Relaxed crystal structures

CuAl2AsSe2 (I-4m2), relaxed in r2SCAN:
{"group": "I-4m2", "cell": {"a": 3.954, "c": 16.907}, "sites": [["Cu", "2a", 0, 0, 0], ["Al", "4e", 0, 0, 0.3344], ["As", "2c", 0, 0.5, 0.25], ["Se", "4f", 0, 0.5, 0.5819]]}

Cu2ZnSiTe3S (Cm), relaxed in r2SCAN:
{"group": "Cm", "cell": {"a": 8.15, "b": 8.236, "c": 7.008, "beta": 124.71}, "sites": [["Cu", "4b", 0, 0.2234, 0], ["Zn", "2a", 0.4683, 0, 0.4627], ["Si", "2a", 0.0046, 0, 0.4626], ["Te", "2a", 0.6222, 0, 0.2084], ["Te", "4b", 0.12, 0.2422, 0.7334], ["S", "2a", 0.1074, 0, 0.2331]]}

CuMg2GaS4 (I-42m), relaxed in r2SCAN:
{"group": "I-42m", "cell": {"a": 5.494, "c": 10.919}, "sites": [["Cu", "2a", 0, 0, 0], ["Mg", "4d", 0, 0.5, 0.25], ["Ga", "2b", 0, 0, 0.5], ["S", "8i", 0.2464, 0.2464, 0.384]]}

CuMg2GaS4 (Pmn21), relaxed in r2SCAN:
{"group": "Pmn2_1", "cell": {"a": 7.761, "b": 6.705, "c": 6.344}, "sites": [["Mg", "4b", 0.2512, 0.325, 0], ["Cu", "2a", 0, 0.8361, -0.0007], ["Ga", "2a", 0, 0.1686, 0.499], ["S", "2a", 0, 0.8534, 0.3639], ["S", "2a", 0, 0.1565, 0.8591], ["S", "4b", 0.2473, 0.3248, 0.387]]}
